Relaxed crystal structures

Zr3N4 (I-43d), relaxed in r2SCAN:
{"group": "I-43d", "cell": {"a": 6.777}, "sites": [["Zr", "12a", 0.375, 0, 0.25], ["N", "16c", 0.0647, 0.0647, 0.0647]]}

Zr3N4 (C2/m), relaxed in r2SCAN:
{"group": "C2/m", "cell": {"a": 10.699, "b": 3.243, "c": 5.702, "beta": 105.89}, "sites": [["Zr", "2d", 0, 0.5, 0.5], ["Zr", "4i", 0.7267, 0, 0.226], ["N", "4i", 0.1197, 0, 0.3918], ["N", "4i", 0.3433, 0, 0.1609]]}

Zr7CN8 (C2/m), relaxed in r2SCAN:
{"group": "C2/m", "cell": {"a": 10.817, "b": 3.251, "c": 13.722, "beta": 115.89}, "sites": [["Zr", "2a", 0, 0, 0], ["Zr", "4i", 0.7988, 0, 0.1201], ["Zr", "4i", 0.3028, 0, 0.3238], ["Zr", "4i", 0.097, 0, 0.434], ["C", "2d", 0, 0.5, 0.5], ["N", "4i", 0.3913, 0, 0.0478], ["N", "4i", 0.1918, 0, 0.1502], ["N", "4i", 0.9109, 0, 0.2916], ["N", "4i", 0.7133, 0, 0.3937]]}

Zr3Nb4N8 (P2/m), relaxed in r2SCAN:
{"group": "P2/m", "cell": {"a": 5.321, "b": 3.109, "c": 10.658, "beta": 89.37}, "sites": [["Zr", "1a", 0, 0, 0], ["Zr", "1e", 0.5, 0.5, 0], ["Zr", "1c", 0, 0, 0.5], ["Nb", "2m", 0.654, 0, 0.2565], ["Nb", "2n", 0.1643, 0.5, 0.2479], ["N", "2m", 0.3329, 0, 0.1224], ["N", "2n", 0.8282, 0.5, 0.1247], ["N", "2m", 0.3118, 0, 0.3626], ["N", "2n", 0.8357, 0.5, 0.3741]]}

Zr3Nb4N8 (R3m), relaxed in r2SCAN:
{"group": "R3m", "cell": {"a": 6.136, "c": 16.268}, "sites": [["Zr", "9b", 0.4991, 0.5009, 0], ["Nb", "3a", 0, 0, 0.1652], ["Nb", "9b", 0.5033, 0.4967, 0.1768], ["N", "3a", 0, 0, 0.4231], ["N", "9b", 0.8243, 0.1757, 0.0918], ["N", "3a", 0, 0, 0.5893], ["N", "9b", 0.8362, 0.1638, 0.2536]]}

ScNbN2 (R3m), relaxed in r2SCAN:
{"group": "R3m", "cell": {"a": 3.058, "c": 16.245}, "sites": [["Sc", "3a", 0, 0, 0], ["Nb", "3a", 0, 0, 0.174], ["N", "3a", 0, 0, 0.4227], ["N", "3a", 0, 0, 0.5895]]}

Zr3Nb4N8 (Cm), relaxed in r2SCAN:
{"group": "Cm", "cell": {"a": 10.626, "b": 6.116, "c": 5.718, "beta": 108.04}, "sites": [["Zr", "2a", 0.5, 0, 0], ["Zr", "4b", 0.7491, 0.2509, 0.0014], ["Nb", "2a", 0.084, 0, 0.5076], ["Nb", "2a", 0.5863, 0, 0.5224], ["Nb", "4b", 0.8412, 0.249, 0.5314], ["N", "2a", 0.7115, 0, 0.2695], ["N", "2a", 0.2237, 0, 0.279], ["N", "4b", 0.9587, 0.2622, 0.2772], ["N", "2a", 0.793, 0, 0.7672], ["N", "4b", 0.0452, 0.2492, 0.7622], ["N", "2a", 0.2929, 0, 0.7634]]}

NbN (P-62m), relaxed in r2SCAN:
{"group": "P-62m", "cell": {"a": 5.224, "c": 2.909}, "sites": [["Nb", "1a", 0, 0, 0], ["Nb", "2d", "1/3", "2/3", 0.5], ["N", "3f", 0.3906, 0, 0]]}

Zr7CN8 (P-1), relaxed in r2SCAN:
{"group": "P-1", "cell": {"a": 5.634, "b": 5.655, "c": 7.169, "alpha": 82.37, "beta": 75.46, "gamma": 81.93}, "sites": [["C", "1a", 0, 0, 0], ["Zr", "1f", 0.5, 0, 0.5], ["Zr", "2i", 0.0583, 0.1252, 0.2831], ["Zr", "2i", 0.1777, 0.3412, 0.8033], ["Zr", "2i", 0.3782, 0.769, 0.9558], ["N", "2i", 0.1351, 0.1768, 0.5609], ["N", "2i", 0.2244, 0.4373, 0.091], ["N", "2i", 0.2982, 0.686, 0.6943], ["N", "2i", 0.46, 0.9101, 0.2162]]}

Zr3N4 (Fd-3m), relaxed in r2SCAN:
{"group": "Fd-3m", "origin": 2, "cell": {"a": 9.138}, "sites": [["Zr", "8a", 0.125, 0.125, 0.125], ["Zr", "16d", 0.5, 0.5, 0.5], ["N", "32e", 0.2579, 0.2579, 0.2579]]}

Zr3Nb4N8 (Cm), relaxed in r2SCAN:
{"group": "Cm", "cell": {"a": 11.425, "b": 6.15, "c": 5.294, "beta": 108.03}, "sites": [["Zr", "2a", 0.5, 0, 0], ["Zr", "4b", 0.0006, 0.2387, 0.498], ["Nb", "2a", 0.2494, 0, 0.1667], ["Nb", "2a", 0.764, 0, 0.1656], ["Nb", "4b", 0.2651, 0.2525, 0.6789], ["N", "2a", 0.1376, 0, 0.4483], ["N", "2a", 0.6352, 0, 0.4156], ["N", "4b", 0.1378, 0.2645, 0.9139], ["N", "2a", 0.8827, 0, 0.5859], ["N", "4b", 0.3803, 0.2437, 0.0895], ["N", "2a", 0.3829, 0, 0.5851]]}

Zr3N4 (Cmcm), relaxed in r2SCAN:
{"group": "Cmcm", "cell": {"a": 3.13, "b": 10.469, "c": 10.478}, "sites": [["Zr", "4c", 0, 0.1147, 0.25], ["Zr", "8f", 0, 0.3682, 0.0731], ["N", "4a", 0, 0, 0], ["N", "4c", 0, 0.4753, 0.25], ["N", "8f", 0, 0.2701, 0.6214]]}
